Relaxed structures from a DFT study of CH2C adsorbed on Mo(110)

They can include metastable forms and reference structures, such as a clean host or a free molecule. Learned potentials proposed many of the starting structures, and made any amorphous part.

A slab (C2H2Mo64), relaxed in rev-vdW-DF2 with the first 32 atoms held:
68
Lattice="10.9074 0 0 -3.6358 10.2836 0 0 0 22.5" pbc="T T F"
Mo 0 0 6
Mo 2.727 0 6
Mo 5.454 0 6
Mo 8.181 0 6
Mo -0.909 2.571 6
Mo 1.818 2.571 6
Mo 4.545 2.571 6
Mo 7.272 2.571 6
Mo -1.818 5.142 6
Mo 0.909 5.142 6
Mo 3.636 5.142 6
Mo 6.363 5.142 6
Mo -2.727 7.713 6
Mo 0 7.713 6
Mo 2.727 7.713 6
Mo 5.454 7.713 6
Mo 0.909 1.285 8.226
Mo 3.636 1.285 8.226
Mo 6.363 1.285 8.226
Mo 9.089 1.285 8.226
Mo 0 3.856 8.226
Mo 2.727 3.856 8.226
Mo 5.454 3.856 8.226
Mo 8.181 3.856 8.226
Mo -0.909 6.427 8.226
Mo 1.818 6.427 8.226
Mo 4.545 6.427 8.226
Mo 7.272 6.427 8.226
Mo -1.818 8.998 8.226
Mo 0.909 8.998 8.226
Mo 3.636 8.998 8.226
Mo 6.363 8.998 8.226
Mo 7.255 2.548 10.436
Mo 0.021 7.734 10.434
Mo -3.632 10.282 10.448
Mo 2.726 0.001 10.461
Mo 5.447 0 10.463
Mo 1.818 2.568 10.455
Mo 4.539 2.573 10.46
Mo 9.988 2.573 10.485
Mo 0.903 5.148 10.478
Mo 3.633 5.142 10.452
Mo 6.366 5.136 10.484
Mo 9.086 5.145 10.469
Mo -2.72 7.712 10.477
Mo 2.73 7.714 10.46
Mo 5.454 7.713 10.456
Mo 4.549 10.281 10.466
Mo 9.143 1.231 12.609
Mo 0.909 1.286 12.606
Mo 3.652 1.286 12.605
Mo 6.341 1.318 12.602
Mo 2.718 3.864 12.607
Mo 5.412 3.881 12.591
Mo -0.894 6.443 12.628
Mo 1.855 6.42 12.607
Mo 4.517 6.439 12.619
Mo -1.824 9.008 12.59
Mo 0.901 8.993 12.585
Mo 3.643 9.002 12.595
Mo 6.356 9.009 12.619
Mo 0.042 3.83 12.659
Mo 8.149 3.839 12.685
Mo 7.184 6.483 12.715
H 7.832 2.147 13.697
C 8.518 5.571 13.922
C -1.261 4.772 14.164
H -0.924 4.513 15.18

A slab (C2H2Mo64), relaxed in rev-vdW-DF2 with the first 32 atoms held:
68
Lattice="10.9074 0 0 -3.6358 10.2836 0 0 0 22.5" pbc="T T F"
Mo 0 0 6
Mo 2.727 0 6
Mo 5.454 0 6
Mo 8.181 0 6
Mo -0.909 2.571 6
Mo 1.818 2.571 6
Mo 4.545 2.571 6
Mo 7.272 2.571 6
Mo -1.818 5.142 6
Mo 0.909 5.142 6
Mo 3.636 5.142 6
Mo 6.363 5.142 6
Mo -2.727 7.713 6
Mo 0 7.713 6
Mo 2.727 7.713 6
Mo 5.454 7.713 6
Mo 0.909 1.285 8.226
Mo 3.636 1.285 8.226
Mo 6.363 1.285 8.226
Mo 9.089 1.285 8.226
Mo 0 3.856 8.226
Mo 2.727 3.856 8.226
Mo 5.454 3.856 8.226
Mo 8.181 3.856 8.226
Mo -0.909 6.427 8.226
Mo 1.818 6.427 8.226
Mo 4.545 6.427 8.226
Mo 7.272 6.427 8.226
Mo -1.818 8.998 8.226
Mo 0.909 8.998 8.226
Mo 3.636 8.998 8.226
Mo 6.363 8.998 8.226
Mo 1.798 2.538 10.422
Mo 5.486 7.744 10.425
Mo 0.004 0.004 10.462
Mo 5.455 0.001 10.454
Mo 8.18 0.011 10.464
Mo 4.537 2.574 10.477
Mo 7.258 2.585 10.468
Mo 9.993 2.575 10.464
Mo 0.919 5.138 10.475
Mo 3.635 5.145 10.458
Mo 9.088 5.142 10.463
Mo 6.353 5.154 10.474
Mo -2.718 7.712 10.463
Mo 0.013 7.706 10.469
Mo 2.736 7.719 10.472
Mo -0.902 10.275 10.462
Mo 3.648 1.243 12.597
Mo 0.91 1.285 12.588
Mo 6.343 1.302 12.612
Mo 9.1 1.279 12.593
Mo 0.003 3.85 12.588
Mo 2.711 3.826 12.614
Mo 8.143 3.874 12.61
Mo -0.881 6.417 12.605
Mo 7.271 6.423 12.611
Mo 4.582 6.499 12.601
Mo -1.821 8.992 12.598
Mo 0.925 8.991 12.612
Mo 3.628 9.03 12.589
Mo 6.378 8.992 12.591
Mo 5.469 3.795 12.7
Mo 1.817 6.43 12.718
C 3.315 5.468 13.904
C 3.818 4.301 14.563
H 4.923 4.252 14.796
H 3.265 3.762 15.346

A slab (C2H2Mo64), relaxed in rev-vdW-DF2 with the first 32 atoms held:
68
Lattice="10.9074 0 0 -3.6358 10.2836 0 0 0 22.5" pbc="T T F"
Mo 0 0 6
Mo 2.727 0 6
Mo 5.454 0 6
Mo 8.181 0 6
Mo -0.909 2.571 6
Mo 1.818 2.571 6
Mo 4.545 2.571 6
Mo 7.272 2.571 6
Mo -1.818 5.142 6
Mo 0.909 5.142 6
Mo 3.636 5.142 6
Mo 6.363 5.142 6
Mo -2.727 7.713 6
Mo 0 7.713 6
Mo 2.727 7.713 6
Mo 5.454 7.713 6
Mo 0.909 1.285 8.226
Mo 3.636 1.285 8.226
Mo 6.363 1.285 8.226
Mo 9.089 1.285 8.226
Mo 0 3.856 8.226
Mo 2.727 3.856 8.226
Mo 5.454 3.856 8.226
Mo 8.181 3.856 8.226
Mo -0.909 6.427 8.226
Mo 1.818 6.427 8.226
Mo 4.545 6.427 8.226
Mo 7.272 6.427 8.226
Mo -1.818 8.998 8.226
Mo 0.909 8.998 8.226
Mo 3.636 8.998 8.226
Mo 6.363 8.998 8.226
Mo 7.295 2.601 10.422
Mo -0.019 7.671 10.426
Mo 5.45 0 10.458
Mo 8.175 0.006 10.478
Mo -0.899 2.567 10.463
Mo 1.828 2.561 10.469
Mo 4.552 2.563 10.475
Mo 0.913 5.134 10.464
Mo 3.635 5.143 10.463
Mo 6.356 5.146 10.464
Mo 9.087 5.136 10.462
Mo 2.712 7.718 10.474
Mo 5.436 7.721 10.468
Mo 8.17 7.71 10.464
Mo -0.912 10.274 10.472
Mo 7.27 10.282 10.454
Mo 0.92 1.273 12.612
Mo 6.385 1.315 12.615
Mo 9.134 1.287 12.597
Mo 2.747 3.833 12.605
Mo 0.004 3.861 12.599
Mo 5.461 3.855 12.589
Mo 8.181 3.855 12.588
Mo -0.899 6.414 12.59
Mo 1.821 6.429 12.611
Mo 7.28 6.419 12.593
Mo 4.516 6.457 12.61
Mo 0.852 8.936 12.6
Mo -1.852 8.994 12.59
Mo 6.34 9.011 12.612
Mo 3.633 1.283 12.717
Mo 3.697 9.004 12.7
C 5.041 0.191 13.902
C 6.306 0.109 14.565
H 3.092 9.37 14.799
H 6.625 0.812 15.348

A slab (C2H2Mo64), relaxed in rev-vdW-DF2 with the first 32 atoms held:
68
Lattice="10.9074 0 0 -3.6358 10.2836 0 0 0 22.5" pbc="T T F"
Mo 0 0 6
Mo 2.727 0 6
Mo 5.454 0 6
Mo 8.181 0 6
Mo -0.909 2.571 6
Mo 1.818 2.571 6
Mo 4.545 2.571 6
Mo 7.272 2.571 6
Mo -1.818 5.142 6
Mo 0.909 5.142 6
Mo 3.636 5.142 6
Mo 6.363 5.142 6
Mo -2.727 7.713 6
Mo 0 7.713 6
Mo 2.727 7.713 6
Mo 5.454 7.713 6
Mo 0.909 1.285 8.226
Mo 3.636 1.285 8.226
Mo 6.363 1.285 8.226
Mo 9.089 1.285 8.226
Mo 0 3.856 8.226
Mo 2.727 3.856 8.226
Mo 5.454 3.856 8.226
Mo 8.181 3.856 8.226
Mo -0.909 6.427 8.226
Mo 1.818 6.427 8.226
Mo 4.545 6.427 8.226
Mo 7.272 6.427 8.226
Mo -1.818 8.998 8.226
Mo 0.909 8.998 8.226
Mo 3.636 8.998 8.226
Mo 6.363 8.998 8.226
Mo 0.023 0.032 10.427
Mo 3.611 5.106 10.422
Mo 5.446 7.703 10.431
Mo 1.817 2.569 10.464
Mo 4.55 2.564 10.465
Mo 7.273 2.564 10.461
Mo 9.993 2.577 10.464
Mo 0.9 5.144 10.464
Mo 6.351 5.144 10.479
Mo 9.074 5.149 10.469
Mo -0.007 7.712 10.461
Mo 2.732 7.702 10.479
Mo 8.165 7.723 10.476
Mo -0.902 10.281 10.464
Mo 1.83 10.271 10.47
Mo 4.56 10.272 10.476
Mo 0.918 1.297 12.584
Mo 3.642 1.287 12.595
Mo 6.38 1.252 12.603
Mo 9.08 1.296 12.607
Mo 5.46 3.847 12.598
Mo 0 3.862 12.594
Mo 2.738 3.872 12.593
Mo 8.174 3.857 12.605
Mo -0.946 6.432 12.603
Mo 1.807 6.43 12.597
Mo 7.25 6.423 12.645
Mo -1.804 8.992 12.608
Mo 0.911 8.992 12.605
Mo 3.641 8.975 12.646
Mo 6.393 9.041 12.643
Mo 4.54 6.421 12.661
C 5.409 7.659 13.99
C 6.026 8.503 14.925
H 6.932 8.184 15.453
H 5.446 9.265 15.458

A slab (C2H2Mo64), relaxed in rev-vdW-DF2 with the first 32 atoms held:
68
Lattice="10.9074 0 0 -3.6358 10.2836 0 0 0 22.5" pbc="T T F"
Mo 0 0 6
Mo 2.727 0 6
Mo 5.454 0 6
Mo 8.181 0 6
Mo -0.909 2.571 6
Mo 1.818 2.571 6
Mo 4.545 2.571 6
Mo 7.272 2.571 6
Mo -1.818 5.142 6
Mo 0.909 5.142 6
Mo 3.636 5.142 6
Mo 6.363 5.142 6
Mo -2.727 7.713 6
Mo 0 7.713 6
Mo 2.727 7.713 6
Mo 5.454 7.713 6
Mo 0.909 1.285 8.226
Mo 3.636 1.285 8.226
Mo 6.363 1.285 8.226
Mo 9.089 1.285 8.226
Mo 0 3.856 8.226
Mo 2.727 3.856 8.226
Mo 5.454 3.856 8.226
Mo 8.181 3.856 8.226
Mo -0.909 6.427 8.226
Mo 1.818 6.427 8.226
Mo 4.545 6.427 8.226
Mo 7.272 6.427 8.226
Mo -1.818 8.998 8.226
Mo 0.909 8.998 8.226
Mo 3.636 8.998 8.226
Mo 6.363 8.998 8.226
Mo 7.244 2.55 10.42
Mo 0.01 7.745 10.42
Mo 0.001 0.001 10.459
Mo 2.722 0.006 10.459
Mo 5.451 0.002 10.463
Mo 1.809 2.577 10.472
Mo 4.537 2.573 10.459
Mo 9.985 2.566 10.473
Mo -1.81 5.136 10.467
Mo 3.636 5.14 10.459
Mo 6.37 5.136 10.475
Mo 0.909 5.156 10.473
Mo -2.719 7.708 10.475
Mo 2.733 7.713 10.465
Mo 5.464 7.705 10.471
Mo 4.546 10.278 10.465
Mo 0.905 1.278 12.617
Mo 3.634 1.286 12.597
Mo 6.369 1.3 12.587
Mo 9.086 1.287 12.591
Mo 8.157 3.834 12.62
Mo 2.733 3.863 12.617
Mo 5.433 3.866 12.608
Mo 1.816 6.43 12.591
Mo 4.571 6.42 12.601
Mo -0.896 6.457 12.62
Mo -1.834 9.014 12.608
Mo 0.898 8.987 12.587
Mo 3.62 9.01 12.599
Mo 6.379 8.976 12.6
Mo 0.051 3.82 12.704
Mo 7.258 6.437 12.66
C -1.486 4.907 13.909
C -0.671 4.332 14.91
H -0.994 3.434 15.449
H 0.069 4.939 15.446
